Relaxed structures from a DFT study of an adlayer of CN on Rh(111)

They can include metastable forms and reference structures, such as a clean host or a free molecule. Learned potentials proposed many of the starting structures, and made any amorphous part.

A slab (C13N13Rh64), relaxed in rev-vdW-DF2 with the first 32 atoms held:
90
Lattice="10.7803 0 0 -5.3901 9.336 0 0 0 22.5" pbc="T T F"
Rh 0 1.556 6
Rh 2.695 1.556 6
Rh 5.39 1.556 6
Rh 8.085 1.556 6
Rh -1.347 3.89 6
Rh 1.347 3.89 6
Rh 4.043 3.89 6
Rh 6.738 3.89 6
Rh -2.695 6.224 6
Rh 0 6.224 6
Rh 2.695 6.224 6
Rh 5.39 6.224 6
Rh -4.043 8.558 6
Rh -1.348 8.558 6
Rh 1.348 8.558 6
Rh 4.043 8.558 6
Rh 1.347 0.778 8.2
Rh 4.043 0.778 8.2
Rh 6.738 0.778 8.2
Rh 9.433 0.778 8.2
Rh 0 3.112 8.2
Rh 2.695 3.112 8.2
Rh 5.39 3.112 8.2
Rh 8.085 3.112 8.2
Rh -1.347 5.446 8.2
Rh 1.347 5.446 8.2
Rh 4.043 5.446 8.2
Rh 6.738 5.446 8.2
Rh -2.695 7.78 8.2
Rh 0 7.78 8.2
Rh 2.695 7.78 8.2
Rh 5.39 7.78 8.2
Rh 0.009 0.007 10.367
Rh 2.682 0.007 10.367
Rh 5.386 0.002 10.361
Rh 8.088 0.003 10.362
Rh -1.341 2.343 10.368
Rh 1.343 2.336 10.371
Rh 4.03 2.342 10.367
Rh 6.736 2.344 10.367
Rh -0.005 4.658 10.368
Rh 2.693 4.656 10.367
Rh 5.39 4.672 10.395
Rh 8.08 4.671 10.396
Rh -1.357 6.999 10.367
Rh 1.346 6.999 10.362
Rh 4.048 6.999 10.366
Rh 6.735 7 10.395
Rh 5.36 1.547 12.56
Rh 8.097 1.549 12.561
Rh 0.013 1.576 12.617
Rh 2.663 1.574 12.618
Rh -1.321 3.874 12.625
Rh 1.337 3.868 12.617
Rh 3.988 3.872 12.62
Rh 0.012 6.217 12.561
Rh 2.66 6.216 12.568
Rh -4.054 8.614 12.62
Rh -1.355 8.588 12.56
Rh 4.032 8.592 12.568
Rh 6.722 3.87 12.692
Rh -2.686 6.247 12.692
Rh 5.35 6.248 12.694
Rh 1.34 8.562 12.65
C 5.253 0.079 14.057
C 8.192 0.08 14.061
C 5.297 2.965 14.067
C 8.171 2.972 14.071
C -1.182 5.441 14.071
C 3.856 5.444 14.075
C 6.727 5.452 14.114
C 1.331 6.869 14.061
C -2.614 7.933 14.066
C 5.298 7.944 14.075
C -0.064 1.538 14.535
C 2.728 1.537 14.535
C 1.332 3.954 14.535
N 5.327 0.036 15.25
N 8.132 0.043 15.254
N 5.232 2.982 15.26
N 8.184 2.979 15.265
N -1.181 5.425 15.266
N 3.844 5.395 15.268
N 6.72 5.456 15.31
N 1.335 6.94 15.254
N -2.66 7.98 15.26
N 5.337 7.98 15.269
N -0.19 1.465 15.704
N 2.852 1.463 15.705
N 1.334 4.099 15.704

A slab (C13N13Rh64), relaxed in rev-vdW-DF2 with the first 32 atoms held:
90
Lattice="10.7803 0 0 -5.3901 9.336 0 0 0 22.5" pbc="T T F"
Rh 0 1.556 6
Rh 2.695 1.556 6
Rh 5.39 1.556 6
Rh 8.085 1.556 6
Rh -1.347 3.89 6
Rh 1.347 3.89 6
Rh 4.043 3.89 6
Rh 6.738 3.89 6
Rh -2.695 6.224 6
Rh 0 6.224 6
Rh 2.695 6.224 6
Rh 5.39 6.224 6
Rh -4.043 8.558 6
Rh -1.348 8.558 6
Rh 1.348 8.558 6
Rh 4.043 8.558 6
Rh 1.347 0.778 8.2
Rh 4.043 0.778 8.2
Rh 6.738 0.778 8.2
Rh 9.433 0.778 8.2
Rh 0 3.112 8.2
Rh 2.695 3.112 8.2
Rh 5.39 3.112 8.2
Rh 8.085 3.112 8.2
Rh -1.347 5.446 8.2
Rh 1.347 5.446 8.2
Rh 4.043 5.446 8.2
Rh 6.738 5.446 8.2
Rh -2.695 7.78 8.2
Rh 0 7.78 8.2
Rh 2.695 7.78 8.2
Rh 5.39 7.78 8.2
Rh 0.004 0.012 10.379
Rh 2.684 0.006 10.358
Rh 5.396 0.002 10.363
Rh -1.343 2.344 10.384
Rh 1.34 2.335 10.361
Rh 4.038 2.336 10.358
Rh 6.742 2.341 10.371
Rh -0.01 4.665 10.354
Rh 2.701 4.664 10.374
Rh 5.396 4.666 10.376
Rh 8.081 4.672 10.392
Rh -4.042 7.002 10.376
Rh -1.353 7.003 10.364
Rh 1.351 6.997 10.378
Rh 4.046 7.004 10.365
Rh 2.697 9.335 10.369
Rh 1.403 3.917 12.517
Rh 5.363 1.518 12.567
Rh 8.085 1.534 12.572
Rh 2.678 1.562 12.598
Rh 4.033 3.858 12.612
Rh 0.001 6.242 12.582
Rh 2.698 6.182 12.646
Rh 5.372 6.249 12.626
Rh 1.333 8.545 12.646
Rh -4.076 8.611 12.555
Rh -1.378 8.578 12.574
Rh 4.031 8.561 12.61
Rh -1.334 3.886 12.663
Rh 6.734 3.871 12.681
Rh -2.694 6.254 12.685
Rh 0.011 1.516 12.774
C 0.133 3.128 13.975
C -2.681 7.987 14.048
C 5.203 0.081 14.081
C 8.122 0.062 14.065
C 5.317 2.985 14.06
C 8.139 2.972 14.1
C 6.654 5.467 14.095
C -1.227 5.629 14.121
C 1.297 6.799 14.1
C 3.384 4.973 14.195
C 4.823 7.504 14.162
C 2.74 1.704 14.512
C 0.025 0.965 14.647
N 0.826 3.745 14.758
N -3.048 8.158 15.171
N 8.027 0.08 15.257
N 5.351 2.904 15.254
N 8.228 2.962 15.289
N 6.624 5.439 15.29
N -1.274 5.595 15.311
N 1.39 6.874 15.288
N -0.167 9.283 15.266
N 3.425 4.95 15.382
N 4.863 7.453 15.351
N 2.816 1.815 15.682
N -0.02 0.767 15.803

A slab (C16N16Rh64), relaxed in rev-vdW-DF2 with the first 32 atoms held:
96
Lattice="10.7803 0 0 -5.3901 9.336 0 0 0 22.5" pbc="T T F"
Rh 0 1.556 6
Rh 2.695 1.556 6
Rh 5.39 1.556 6
Rh 8.085 1.556 6
Rh -1.347 3.89 6
Rh 1.347 3.89 6
Rh 4.043 3.89 6
Rh 6.738 3.89 6
Rh -2.695 6.224 6
Rh 0 6.224 6
Rh 2.695 6.224 6
Rh 5.39 6.224 6
Rh -4.043 8.558 6
Rh -1.348 8.558 6
Rh 1.348 8.558 6
Rh 4.043 8.558 6
Rh 1.347 0.778 8.2
Rh 4.043 0.778 8.2
Rh 6.738 0.778 8.2
Rh 9.433 0.778 8.2
Rh 0 3.112 8.2
Rh 2.695 3.112 8.2
Rh 5.39 3.112 8.2
Rh 8.085 3.112 8.2
Rh -1.347 5.446 8.2
Rh 1.347 5.446 8.2
Rh 4.043 5.446 8.2
Rh 6.738 5.446 8.2
Rh -2.695 7.78 8.2
Rh 0 7.78 8.2
Rh 2.695 7.78 8.2
Rh 5.39 7.78 8.2
Rh -1.346 2.333 10.358
Rh 1.349 2.333 10.359
Rh 4.044 2.333 10.359
Rh 6.739 2.333 10.359
Rh -2.693 4.667 10.359
Rh 0.002 4.667 10.359
Rh 2.697 4.667 10.359
Rh 5.392 4.667 10.359
Rh -4.041 7.001 10.359
Rh -1.346 7.001 10.359
Rh 1.349 7.001 10.359
Rh 4.044 7.001 10.359
Rh -5.388 9.335 10.359
Rh -2.693 9.335 10.359
Rh 0.002 9.335 10.359
Rh 2.697 9.335 10.359
Rh -0.009 1.56 12.676
Rh 2.687 1.56 12.677
Rh 5.382 1.56 12.677
Rh 8.077 1.56 12.676
Rh -1.356 3.894 12.675
Rh 1.339 3.894 12.677
Rh 4.034 3.894 12.677
Rh 6.729 3.894 12.677
Rh -2.703 6.228 12.676
Rh -0.008 6.228 12.676
Rh 2.687 6.228 12.677
Rh 5.382 6.228 12.677
Rh -4.051 8.562 12.677
Rh -1.356 8.562 12.677
Rh 1.339 8.562 12.677
Rh 4.034 8.562 12.677
C 2.672 0.012 14.115
C 5.368 0.012 14.114
C 8.063 0.011 14.114
C 10.758 0.011 14.114
C 1.326 2.345 14.114
C 4.02 2.345 14.115
C 6.715 2.346 14.114
C 9.41 2.345 14.112
C -0.021 4.678 14.113
C 2.673 4.679 14.115
C 5.368 4.68 14.115
C 8.063 4.68 14.113
C -1.37 7.014 14.113
C 1.326 7.013 14.114
C 4.021 7.014 14.115
C 6.715 7.014 14.115
N 2.68 0.007 15.317
N 5.375 0.008 15.316
N 8.07 0.009 15.316
N 10.765 0.009 15.316
N 1.331 2.342 15.316
N 4.027 2.342 15.317
N 6.723 2.341 15.316
N 9.418 2.343 15.314
N -0.016 4.676 15.315
N 2.679 4.676 15.317
N 5.374 4.676 15.317
N 8.07 4.675 15.315
N -1.363 7.009 15.315
N 1.332 7.01 15.316
N 4.027 7.01 15.317
N 6.722 7.009 15.317

A slab (C16N16Rh64), relaxed in rev-vdW-DF2 with the first 32 atoms held:
96
Lattice="10.7803 0 0 -5.3901 9.336 0 0 0 22.5" pbc="T T F"
Rh 0 1.556 6
Rh 2.695 1.556 6
Rh 5.39 1.556 6
Rh 8.085 1.556 6
Rh -1.347 3.89 6
Rh 1.347 3.89 6
Rh 4.043 3.89 6
Rh 6.738 3.89 6
Rh -2.695 6.224 6
Rh 0 6.224 6
Rh 2.695 6.224 6
Rh 5.39 6.224 6
Rh -4.043 8.558 6
Rh -1.348 8.558 6
Rh 1.348 8.558 6
Rh 4.043 8.558 6
Rh 1.347 0.778 8.2
Rh 4.043 0.778 8.2
Rh 6.738 0.778 8.2
Rh 9.433 0.778 8.2
Rh 0 3.112 8.2
Rh 2.695 3.112 8.2
Rh 5.39 3.112 8.2
Rh 8.085 3.112 8.2
Rh -1.347 5.446 8.2
Rh 1.347 5.446 8.2
Rh 4.043 5.446 8.2
Rh 6.738 5.446 8.2
Rh -2.695 7.78 8.2
Rh 0 7.78 8.2
Rh 2.695 7.78 8.2
Rh 5.39 7.78 8.2
Rh 0 0 10.375
Rh 2.696 0 10.375
Rh 5.391 0 10.375
Rh 8.086 0 10.375
Rh -1.347 2.334 10.375
Rh 1.348 2.334 10.375
Rh 4.043 2.334 10.375
Rh 6.738 2.334 10.375
Rh -2.695 4.668 10.375
Rh 0 4.668 10.375
Rh 2.696 4.668 10.375
Rh 5.391 4.668 10.375
Rh -4.042 7.002 10.375
Rh -1.347 7.002 10.375
Rh 1.348 7.002 10.375
Rh 4.043 7.002 10.375
Rh -0.009 1.56 12.659
Rh 2.686 1.56 12.66
Rh 5.381 1.56 12.66
Rh 8.076 1.56 12.66
Rh -1.357 3.894 12.66
Rh 1.338 3.894 12.659
Rh 4.034 3.894 12.659
Rh 6.729 3.894 12.66
Rh -2.704 6.228 12.659
Rh -0.009 6.228 12.659
Rh 2.686 6.228 12.659
Rh 5.381 6.228 12.659
Rh -4.052 8.562 12.66
Rh -1.357 8.562 12.66
Rh 1.338 8.562 12.659
Rh 4.034 8.562 12.659
C 1.355 0.773 14.099
C 4.05 0.773 14.099
C 6.745 0.773 14.099
C 9.44 0.773 14.099
C 0.008 3.107 14.099
C 2.703 3.107 14.099
C 5.398 3.107 14.099
C 8.092 3.107 14.098
C -1.34 5.441 14.098
C 1.355 5.441 14.098
C 4.05 5.44 14.098
C 6.745 5.441 14.099
C -2.688 7.775 14.099
C 0.007 7.775 14.099
C 2.702 7.775 14.098
C 5.398 7.775 14.099
N 1.346 0.779 15.3
N 4.042 0.778 15.3
N 6.737 0.779 15.3
N 9.432 0.778 15.3
N -0.001 3.113 15.299
N 2.694 3.113 15.3
N 5.389 3.113 15.3
N 8.084 3.113 15.299
N -1.348 5.447 15.299
N 1.347 5.446 15.299
N 4.042 5.447 15.299
N 6.737 5.447 15.299
N -2.696 7.78 15.299
N -0.001 7.78 15.3
N 2.694 7.78 15.299
N 5.389 7.78 15.299
